Relaxed structures: Fm-3m MgS(100) on C2/c Y2MoO6(010)

6 cells of MgS(100) on 1 of Y2MoO6(010), with [001] along [001]; the film is strained by +3.1% and −0.5% in the plane and −0.5% along its normal. The learned potential PET-MAD placed the film on the substrate, for up to three pairs of terminations. DFT then relaxed up to 6 Å on each side of the interface, with the rest of the substrate held and the rest of the film rigid, and the same atoms of each slab alone.

The interface (42 Mg, 16 Mo, 96 O, 42 S and 32 Y atoms), relaxed in r2SCAN+rVV10:
228
Lattice="5.3349 0 0 0.2295 15.4876 0 0 0 51.84" pbc="T T F"
O 2.655 1.366 6.582
O 3.098 6.318 6.587
O 5.146 9.162 6.586
O 0.233 14.112 6.584
O 5.03 4.219 6.811
O 3.21 11.257 6.815
Y 4.002 -0.001 7.492
Y 1.408 2.579 7.628
Y 1.492 12.906 7.629
Mo 3.98 5.308 7.719
Mo 4.264 10.169 7.718
Y 1.456 7.74 7.861
O 2.839 4.1 8.49
O 5.406 11.378 8.486
O 5.296 6.224 8.604
O 2.955 9.25 8.609
O 0.094 1.167 8.733
O 2.806 14.321 8.734
O 2.697 6.583 9.203
O 0.216 8.896 9.204
O 2.828 1.614 9.39
O 5.408 13.868 9.39
O 0.17 3.559 9.553
O 2.731 11.927 9.551
Y 1.333 0 10.243
Mo 4.236 2.438 10.198
Mo 3.996 13.052 10.199
Y 1.63 5.154 10.494
Y 4.116 7.745 10.545
Y 1.266 10.335 10.494
O 3.411 3.648 11.215
O 4.821 11.84 11.215
O 4.881 1.24 11.352
O 3.35 14.248 11.354
O 0.159 6.322 11.551
O 2.737 9.167 11.552
O 2.831 6.325 11.972
O 5.401 9.163 11.972
O 2.194 1.238 12.113
O 0.703 14.25 12.113
O 0.738 3.647 12.33
O 2.159 11.84 12.33
Y 4.282 5.131 13.046
Y 1.448 7.744 12.953
Y 3.95 10.356 13.046
Y 4.001 0 13.255
Mo 1.553 2.388 13.325
Mo 1.344 13.099 13.325
O 2.78 3.549 14.019
O 5.452 11.939 14.019
O 0.153 1.635 14.191
O 2.744 13.852 14.191
O 5.384 6.614 14.364
O 2.848 8.874 14.364
O 2.733 1.13 14.668
O 5.499 14.358 14.668
O 2.629 6.108 14.841
O 0.268 9.379 14.841
O 5.337 4.195 15.013
O 2.895 11.293 15.013
Mo 1.23 5.355 15.707
Mo 1.668 10.132 15.707
Y 4.116 7.744 15.777
Y 3.835 2.612 15.987
Y 4.397 12.875 15.987
Y 1.334 0 16.079
O 2.045 4.096 16.703
O 0.852 11.391 16.703
O 0.588 6.506 16.919
O 2.309 8.982 16.919
O 5.286 1.419 17.06
O 2.946 14.069 17.06
O 2.619 1.419 17.462
O 0.278 14.069 17.462
O 3.255 6.506 17.603
O 4.976 8.982 17.603
O 4.712 4.096 17.82
O 3.52 11.391 17.82
Y 4.001 0 18.443
Y 1.167 2.612 18.536
Y 1.73 12.875 18.536
Y 1.448 7.744 18.745
Mo 3.897 5.355 18.815
Mo 4.335 10.132 18.815
O 2.67 4.195 19.509
O 0.227 11.293 19.509
O 5.296 6.108 19.682
O 2.936 9.379 19.682
O 0.066 1.13 19.854
O 2.832 14.358 19.854
O 2.717 6.614 20.159
O 0.18 8.874 20.159
O 2.821 1.635 20.331
O 5.411 13.852 20.331
O 0.113 3.549 20.503
O 2.785 11.939 20.503
Mo 4.22 2.388 21.198
Mo 4.012 13.099 21.198
Y 1.334 0 21.267
Y 1.615 5.131 21.477
Y 1.282 10.356 21.477
Y 4.116 7.744 21.569
O 3.405 3.647 22.193
O 4.827 11.84 22.193
O 4.862 1.238 22.41
O 3.37 14.25 22.41
O 0.166 6.328 22.539
O 2.726 9.157 22.542
O 2.829 6.318 22.98
O 5.397 9.162 22.954
O 2.221 1.244 23.14
O 0.672 14.24 23.14
O 0.754 3.642 23.273
O 2.14 11.828 23.317
Y 4.307 5.129 24.003
Y 1.442 7.749 23.967
Y 3.936 10.336 24.022
Y 4 -0.001 24.273
Mo 1.57 2.428 24.306
Mo 1.311 13.062 24.318
O 2.818 3.58 24.979
O 5.409 11.897 25.001
O 0.18 1.587 25.105
O 2.719 13.877 25.104
O 5.388 6.544 25.338
O 2.882 8.888 25.327
O 2.752 1.192 25.732
O 5.468 14.289 25.732
O 0.296 9.227 25.809
O 0.152 4.055 25.913
O 2.615 6.204 25.957
O 2.752 11.347 26.031
Mo 1.243 5.282 26.711
Mo 1.609 10.113 26.712
Y 4.129 7.734 26.769
Y 3.992 2.624 26.941
Y 4.26 12.854 26.968
Y 1.576 15.48 26.968
O 2.22 4.107 27.66
O 0.499 11.15 27.669
O 5.132 1.165 27.798
O 2.419 9.02 27.845
O 2.756 13.955 27.818
O 0.263 6.198 27.863
S 2.457 1.212 29.569
S 5.402 13.902 29.584
Mg 5.1 1.103 29.732
S 5.053 3.716 29.696
S 5.222 8.779 29.67
Mg 2.365 3.791 29.77
S 2.668 6.351 29.76
Mg 0.191 11.329 29.79
S 2.835 11.396 29.78
Mg 2.714 13.952 29.751
Mg 5.275 6.245 29.891
Mg 2.601 8.871 29.887
Mg 2.483 1.121 32.241
S 5.153 1.073 32.276
S 2.486 3.683 32.313
Mg 5.139 3.66 32.284
Mg 2.613 6.277 32.316
Mg 5.261 8.831 32.307
Mg 2.733 11.442 32.307
S 5.391 11.414 32.328
S 2.706 14.043 32.29
Mg 5.37 13.982 32.253
S 5.273 6.254 32.37
S 2.606 8.852 32.373
S 2.506 1.099 34.894
Mg 5.173 1.099 34.894
Mg 2.544 3.68 34.894
S 5.211 3.68 34.894
S 2.582 6.261 34.894
Mg 5.25 6.261 34.894
Mg 2.62 8.843 34.894
S 5.288 8.843 34.894
S 2.659 11.424 34.894
Mg 5.326 11.424 34.894
Mg 2.697 14.005 34.894
S 5.364 14.005 34.894
Mg 2.506 1.099 37.47
S 5.173 1.099 37.47
S 2.544 3.68 37.47
Mg 5.211 3.68 37.47
Mg 2.582 6.261 37.47
S 5.25 6.261 37.47
S 2.62 8.843 37.47
Mg 5.288 8.843 37.47
Mg 2.659 11.424 37.47
S 5.326 11.424 37.47
S 2.697 14.005 37.47
Mg 5.364 14.005 37.47
S 2.506 1.099 40.047
Mg 5.173 1.099 40.047
Mg 2.544 3.68 40.047
S 5.211 3.68 40.047
S 2.582 6.261 40.047
Mg 5.25 6.261 40.047
Mg 2.62 8.843 40.047
S 5.288 8.843 40.047
S 2.659 11.424 40.047
Mg 5.326 11.424 40.047
Mg 2.697 14.005 40.047
S 5.364 14.005 40.047
S 5.173 1.097 42.593
S 2.543 3.678 42.593
S 5.249 6.259 42.593
S 2.62 8.84 42.593
S 5.325 11.422 42.593
S 2.696 14.003 42.593
Mg 2.51 1.098 42.668
Mg 5.216 3.679 42.668
Mg 2.586 6.261 42.668
Mg 5.292 8.842 42.668
Mg 2.663 11.423 42.668
Mg 5.369 14.005 42.668
Mg 5.174 1.098 45.085
Mg 2.545 3.68 45.085
Mg 5.25 6.261 45.085
Mg 2.621 8.842 45.085
Mg 5.327 11.424 45.085
Mg 2.698 14.005 45.085
S 2.506 1.096 45.265
S 5.212 3.678 45.265
S 2.583 6.259 45.265
S 5.288 8.84 45.265
S 2.659 11.421 45.265
S 5.365 14.003 45.265

The strained slab of Fm-3m MgS(100) alone (42 Mg and 42 S atoms), relaxed in r2SCAN+rVV10:
84
Lattice="5.3349 0 0 0.2295 15.4876 0 0 0 28.8" pbc="T T F"
S 2.502 1.09 6.592
S 5.208 3.671 6.592
S 2.578 6.252 6.592
S 5.284 8.834 6.592
S 2.655 11.415 6.592
S 5.361 13.996 6.592
Mg 5.169 1.09 6.775
Mg 2.54 3.672 6.775
Mg 5.245 6.253 6.775
Mg 2.616 8.834 6.775
Mg 5.322 11.415 6.775
Mg 2.693 13.997 6.775
Mg 2.502 1.091 9.201
Mg 5.208 3.673 9.201
Mg 2.579 6.254 9.201
Mg 5.284 8.835 9.201
Mg 2.655 11.416 9.201
Mg 5.361 13.998 9.201
S 5.169 1.091 9.265
S 2.54 3.672 9.265
S 5.246 6.254 9.265
S 2.617 8.835 9.265
S 5.322 11.416 9.265
S 2.693 13.998 9.265
S 2.502 1.094 11.823
Mg 5.169 1.094 11.823
Mg 2.54 3.675 11.823
S 5.207 3.675 11.823
S 2.578 6.256 11.823
Mg 5.246 6.256 11.823
Mg 2.617 8.838 11.823
S 5.284 8.838 11.823
S 2.655 11.419 11.823
Mg 5.322 11.419 11.823
Mg 2.693 14 11.823
S 5.36 14 11.823
Mg 2.502 1.094 14.4
S 5.169 1.094 14.4
S 2.54 3.675 14.4
Mg 5.207 3.675 14.4
Mg 2.578 6.256 14.4
S 5.246 6.256 14.4
S 2.617 8.838 14.4
Mg 5.284 8.838 14.4
Mg 2.655 11.419 14.4
S 5.322 11.419 14.4
S 2.693 14 14.4
Mg 5.36 14 14.4
S 2.502 1.094 16.977
Mg 5.169 1.094 16.977
Mg 2.54 3.675 16.977
S 5.207 3.675 16.977
S 2.578 6.256 16.977
Mg 5.246 6.256 16.977
Mg 2.617 8.838 16.977
S 5.284 8.838 16.977
S 2.655 11.419 16.977
Mg 5.322 11.419 16.977
Mg 2.693 14 16.977
S 5.36 14 16.977
S 5.169 1.091 19.523
S 2.539 3.673 19.523
S 5.245 6.254 19.523
S 2.616 8.835 19.523
S 5.322 11.417 19.523
S 2.692 13.998 19.523
Mg 2.506 1.093 19.598
Mg 5.212 3.674 19.598
Mg 2.583 6.256 19.598
Mg 5.288 8.837 19.598
Mg 2.659 11.418 19.598
Mg 5.365 13.999 19.598
Mg 5.17 1.093 22.015
Mg 2.541 3.675 22.015
Mg 5.247 6.256 22.015
Mg 2.617 8.837 22.015
Mg 5.323 11.418 22.015
Mg 2.694 14 22.015
S 2.502 1.091 22.194
S 5.208 3.673 22.194
S 2.579 6.254 22.194
S 5.285 8.835 22.194
S 2.655 11.416 22.194
S 5.361 13.998 22.194

The interface (42 Mg, 16 Mo, 96 O, 42 S and 32 Y atoms), relaxed in r2SCAN+rVV10:
228
Lattice="5.3349 0 0 0.2295 15.4876 0 0 0 51.84" pbc="T T F"
O 4.602 1.832 6.518
O 2.706 6.643 6.635
O 0.609 14.278 6.642
O 5.028 9.293 6.693
O 4.788 4.743 6.774
O 3.155 11.379 6.883
Y 0.664 2.935 7.484
Y 4.351 0.043 7.578
Mo 3.601 5.619 7.755
Y 1.6 12.899 7.759
Y 1.2 7.891 7.932
Mo 4.153 10.276 7.852
O 2.533 4.261 8.32
O 2.761 9.375 8.649
O 5.278 11.563 8.564
O 4.951 6.499 8.693
O 2.963 14.338 8.78
O 0.271 1.272 8.973
O 2.461 6.679 9.285
O 5.337 9.119 9.291
O 2.972 1.607 9.403
O 5.309 3.725 9.498
O 5.512 13.968 9.454
O 2.746 11.96 9.646
Mo 4.069 13.094 10.208
Y 1.433 0.011 10.335
Mo 4.267 2.417 10.29
Y 1.59 5.123 10.572
Y 4.075 7.745 10.617
Y 1.263 10.387 10.589
O 3.381 3.644 11.26
O 4.848 11.877 11.264
O 3.409 14.244 11.405
O 4.901 1.254 11.493
O 0.148 6.322 11.612
O 2.721 9.179 11.622
O 2.831 6.325 12.035
O 5.401 9.163 12.035
O 2.194 1.238 12.175
O 0.703 14.25 12.175
O 0.738 3.647 12.392
O 2.159 11.84 12.392
Y 1.448 7.744 13.016
Y 4.282 5.131 13.108
Y 3.95 10.356 13.108
Y 4.001 0 13.318
Mo 1.553 2.388 13.387
Mo 1.344 13.099 13.387
O 2.78 3.549 14.082
O 5.452 11.939 14.082
O 0.153 1.635 14.254
O 2.744 13.852 14.254
O 5.384 6.614 14.427
O 2.848 8.874 14.427
O 2.733 1.13 14.731
O 5.499 14.358 14.731
O 2.629 6.108 14.903
O 0.268 9.379 14.903
O 5.337 4.195 15.076
O 2.895 11.293 15.076
Mo 1.23 5.355 15.77
Y 4.116 7.744 15.84
Mo 1.668 10.132 15.77
Y 3.835 2.612 16.049
Y 4.397 12.875 16.049
Y 1.334 0 16.142
O 2.045 4.096 16.765
O 0.852 11.391 16.765
O 0.588 6.506 16.982
O 2.309 8.982 16.982
O 5.286 1.419 17.123
O 2.946 14.069 17.123
O 2.619 1.419 17.525
O 0.278 14.069 17.525
O 3.255 6.506 17.666
O 4.976 8.982 17.666
O 4.712 4.096 17.883
O 3.52 11.391 17.883
Y 4.001 0 18.506
Y 1.167 2.612 18.599
Y 1.73 12.875 18.599
Y 1.448 7.744 18.808
Mo 3.897 5.355 18.878
Mo 4.335 10.132 18.878
O 2.67 4.195 19.572
O 0.227 11.293 19.572
O 5.296 6.108 19.745
O 2.936 9.379 19.745
O 0.066 1.13 19.917
O 2.832 14.358 19.917
O 2.717 6.614 20.221
O 0.18 8.874 20.221
O 2.821 1.635 20.394
O 5.411 13.852 20.394
O 0.113 3.549 20.566
O 2.785 11.939 20.566
Y 1.334 0 21.33
Mo 4.22 2.388 21.261
Mo 4.012 13.099 21.261
Y 1.615 5.131 21.54
Y 1.282 10.356 21.54
Y 4.116 7.744 21.632
O 3.405 3.647 22.256
O 4.827 11.84 22.256
O 4.862 1.238 22.472
O 3.37 14.25 22.472
O 0.166 6.328 22.602
O 2.726 9.156 22.605
O 2.828 6.318 23.043
O 5.396 9.162 23.016
O 2.221 1.244 23.203
O 0.672 14.24 23.202
O 0.754 3.641 23.335
O 2.14 11.828 23.38
Y 1.442 7.749 24.029
Y 4.307 5.129 24.066
Y 3.936 10.335 24.085
Y 3.999 -0.002 24.335
Mo 1.569 2.428 24.369
Mo 1.311 13.062 24.381
O 2.818 3.58 25.041
O 5.409 11.897 25.064
O 0.179 1.587 25.168
O 2.72 13.876 25.167
O 5.388 6.544 25.401
O 2.882 8.887 25.39
O 2.752 1.192 25.794
O 5.468 14.289 25.794
O 0.296 9.227 25.871
O 0.151 4.055 25.975
O 2.615 6.203 26.021
O 2.751 11.346 26.094
Mo 1.242 5.282 26.774
Y 4.128 7.734 26.831
Mo 1.608 10.113 26.775
Y 3.991 2.624 27.004
Y 4.26 12.855 27.03
Y 1.576 15.48 27.031
O 2.219 4.105 27.723
O 0.497 11.149 27.731
O 5.128 1.162 27.86
O 0.262 6.197 27.926
O 2.417 9.018 27.907
O 2.753 13.953 27.881
S 2.454 1.21 29.631
S 5.399 13.9 29.646
S 5.219 8.777 29.732
Mg 5.097 1.1 29.794
S 5.05 3.714 29.758
Mg 2.362 3.789 29.832
S 2.665 6.349 29.823
S 2.832 11.394 29.843
Mg 2.711 13.949 29.813
Mg 2.598 8.869 29.95
Mg 0.188 11.327 29.853
Mg 5.272 6.243 29.954
Mg 2.48 1.119 32.303
S 5.149 1.071 32.338
Mg 5.136 3.658 32.347
Mg 5.366 13.98 32.315
S 2.483 3.681 32.375
Mg 2.609 6.275 32.379
S 5.27 6.252 32.432
Mg 5.258 8.829 32.37
S 2.603 8.85 32.435
Mg 2.73 11.44 32.37
S 5.387 11.412 32.391
S 2.703 14.041 32.352
S 2.502 1.097 34.956
Mg 5.17 1.097 34.956
Mg 2.54 3.678 34.956
S 5.208 3.678 34.956
S 2.579 6.259 34.956
Mg 5.246 6.259 34.956
Mg 2.617 8.841 34.956
S 5.284 8.841 34.956
S 2.655 11.422 34.956
Mg 5.323 11.422 34.956
Mg 2.693 14.003 34.956
S 5.361 14.003 34.956
Mg 2.502 1.097 37.533
S 5.17 1.097 37.533
S 2.54 3.678 37.533
Mg 5.208 3.678 37.533
Mg 2.579 6.259 37.533
S 5.246 6.259 37.533
S 2.617 8.841 37.533
Mg 5.284 8.841 37.533
Mg 2.655 11.422 37.533
S 5.323 11.422 37.533
S 2.693 14.003 37.533
Mg 5.361 14.003 37.533
S 2.502 1.097 40.109
Mg 5.17 1.097 40.109
Mg 2.54 3.678 40.109
S 5.208 3.678 40.109
S 2.579 6.259 40.109
Mg 5.246 6.259 40.109
Mg 2.617 8.841 40.109
S 5.284 8.841 40.109
S 2.655 11.422 40.109
Mg 5.323 11.422 40.109
Mg 2.693 14.003 40.109
S 5.361 14.003 40.109
Mg 2.506 1.096 42.731
S 5.169 1.094 42.656
S 2.54 3.676 42.656
Mg 5.212 3.677 42.731
Mg 2.583 6.258 42.731
S 5.246 6.257 42.656
S 2.616 8.838 42.656
Mg 5.289 8.84 42.731
Mg 2.659 11.421 42.731
S 5.322 11.419 42.656
S 2.693 14.001 42.656
Mg 5.365 14.002 42.731
Mg 5.17 1.096 45.148
Mg 2.541 3.677 45.148
Mg 5.247 6.259 45.148
Mg 2.618 8.84 45.148
Mg 5.324 11.421 45.148
Mg 2.694 14.002 45.148
S 2.503 1.094 45.327
S 5.208 3.675 45.327
S 2.579 6.257 45.327
S 5.285 8.838 45.327
S 2.656 11.419 45.327
S 5.361 14.001 45.327
